Relaxed structures from a DFT study of BO adsorbed on Al-terminated Al3Ti(110)

They can include metastable forms and reference structures, such as a clean host or a free molecule. Learned potentials proposed many of the starting structures, and made any amorphous part.

A slab (Al66BOTi18), relaxed in rev-vdW-DF2 with the first 48 atoms held:
86
Lattice="10.842 0 0 -2.7105 12.9145 0 0 0 22.5" pbc="T T F"
Al 1.355 2.152 6
Al 4.066 2.152 6
Al 6.776 2.152 6
Al 9.487 2.152 6
Al -1.355 6.457 6
Al 1.355 6.457 6
Al 4.066 6.457 6
Al 6.776 6.457 6
Al -1.355 10.762 6
Al 1.355 10.762 6
Al 4.066 10.762 6
Al 6.776 10.762 6
Al 0 0 7.355
Ti 2.711 0 7.355
Al 5.421 0 7.355
Ti 8.132 0 7.355
Ti 0 4.305 7.355
Al 2.71 4.305 7.355
Ti 5.421 4.305 7.355
Al 8.132 4.305 7.355
Al 0 8.61 7.355
Ti 2.711 8.61 7.355
Al 5.421 8.61 7.355
Ti 8.131 8.61 7.355
Al 1.355 2.152 8.71
Al 4.066 2.152 8.71
Al 6.776 2.152 8.71
Al 9.487 2.152 8.71
Al -1.355 6.457 8.71
Al 1.355 6.457 8.71
Al 4.066 6.457 8.71
Al 6.776 6.457 8.71
Al -1.355 10.762 8.71
Al 1.355 10.762 8.71
Al 4.066 10.762 8.71
Al 6.776 10.762 8.71
Ti 0 0 10.066
Al 2.711 0 10.066
Ti 5.421 0 10.066
Al 8.132 0 10.066
Al 0 4.305 10.066
Ti 2.71 4.305 10.066
Al 5.421 4.305 10.066
Ti 8.132 4.305 10.066
Ti 0 8.61 10.066
Al 2.711 8.61 10.066
Ti 5.421 8.61 10.066
Al 8.131 8.61 10.066
Al 4.066 2.15 11.359
Al 6.773 2.154 11.408
Al 9.486 2.16 11.386
Al 1.353 6.461 11.411
Al 4.066 6.459 11.407
Al 6.774 6.461 11.41
Al 9.48 6.464 11.405
Al 1.37 10.743 11.39
Al -1.345 10.756 11.406
Al 4.079 10.757 11.409
Al 6.792 10.767 11.409
Al 1.356 2.156 11.477
Ti 8.156 0.002 12.78
Ti -0.029 4.317 12.788
Ti 5.405 4.298 12.787
Ti 2.727 8.601 12.786
Ti 8.141 8.623 12.794
Ti 0.037 12.884 12.781
Al 0.02 0.068 12.897
Al 2.757 12.87 12.915
Al 2.705 4.282 12.978
Al 8.102 4.322 12.957
Al 0.011 8.617 12.982
Al 5.436 8.608 12.976
Al 4.071 2.081 13.962
Al 9.393 2.172 14.026
Al 1.418 10.734 14.033
Al 6.747 2.141 14.058
Al 1.351 6.451 14.065
Al 4.058 6.452 14.059
Al 6.771 6.457 14.067
Al 9.482 6.464 14.058
Al -1.321 10.828 14.055
Al 4.105 10.759 14.068
Al 6.814 10.787 14.057
Al 1.166 2.459 14.314
B 2.169 0.537 14.772
O 1.64 1.292 15.711

A slab (Al66BOTi18), relaxed in rev-vdW-DF2 with the first 48 atoms held:
86
Lattice="10.842 0 0 -2.7105 12.9145 0 0 0 22.5" pbc="T T F"
Al 1.355 2.152 6
Al 4.066 2.152 6
Al 6.776 2.152 6
Al 9.487 2.152 6
Al -1.355 6.457 6
Al 1.355 6.457 6
Al 4.066 6.457 6
Al 6.776 6.457 6
Al -1.355 10.762 6
Al 1.355 10.762 6
Al 4.066 10.762 6
Al 6.776 10.762 6
Al 0 0 7.355
Ti 2.711 0 7.355
Al 5.421 0 7.355
Ti 8.132 0 7.355
Ti 0 4.305 7.355
Al 2.71 4.305 7.355
Ti 5.421 4.305 7.355
Al 8.132 4.305 7.355
Al 0 8.61 7.355
Ti 2.711 8.61 7.355
Al 5.421 8.61 7.355
Ti 8.131 8.61 7.355
Al 1.355 2.152 8.71
Al 4.066 2.152 8.71
Al 6.776 2.152 8.71
Al 9.487 2.152 8.71
Al -1.355 6.457 8.71
Al 1.355 6.457 8.71
Al 4.066 6.457 8.71
Al 6.776 6.457 8.71
Al -1.355 10.762 8.71
Al 1.355 10.762 8.71
Al 4.066 10.762 8.71
Al 6.776 10.762 8.71
Ti 0 0 10.066
Al 2.711 0 10.066
Ti 5.421 0 10.066
Al 8.132 0 10.066
Al 0 4.305 10.066
Ti 2.71 4.305 10.066
Al 5.421 4.305 10.066
Ti 8.132 4.305 10.066
Ti 0 8.61 10.066
Al 2.711 8.61 10.066
Ti 5.421 8.61 10.066
Al 8.131 8.61 10.066
Al 9.488 2.145 11.387
Al 1.359 2.151 11.409
Al 4.067 2.155 11.358
Al 1.343 6.463 11.409
Al 4.051 6.476 11.391
Al 6.766 6.464 11.405
Al 9.471 6.452 11.409
Al -1.352 10.758 11.411
Al 1.356 10.76 11.407
Al 4.068 10.759 11.411
Al 6.783 10.754 11.405
Al 6.776 2.147 11.477
Ti 2.729 0.008 12.788
Ti -0.022 4.304 12.779
Ti 5.386 4.335 12.782
Ti 2.696 8.619 12.786
Ti 8.124 8.596 12.794
Ti 5.453 12.901 12.787
Al 8.114 4.236 12.9
Al 2.665 4.351 12.914
Al 5.43 0.024 12.976
Al -0.013 8.612 12.976
Al 5.412 8.602 12.982
Al -2.678 12.897 12.957
Al 9.586 2.133 14.027
Al 4.062 2.224 13.961
Al 4.007 6.486 14.034
Al 1.387 2.164 14.058
Al 6.745 6.393 14.054
Al 9.452 6.434 14.058
Al 1.319 6.46 14.069
Al -1.348 10.762 14.067
Al 1.365 10.768 14.059
Al 4.073 10.768 14.065
Al 6.784 10.755 14.057
Al 6.974 1.843 14.315
B 5.956 3.758 14.773
O 6.484 3.001 15.712
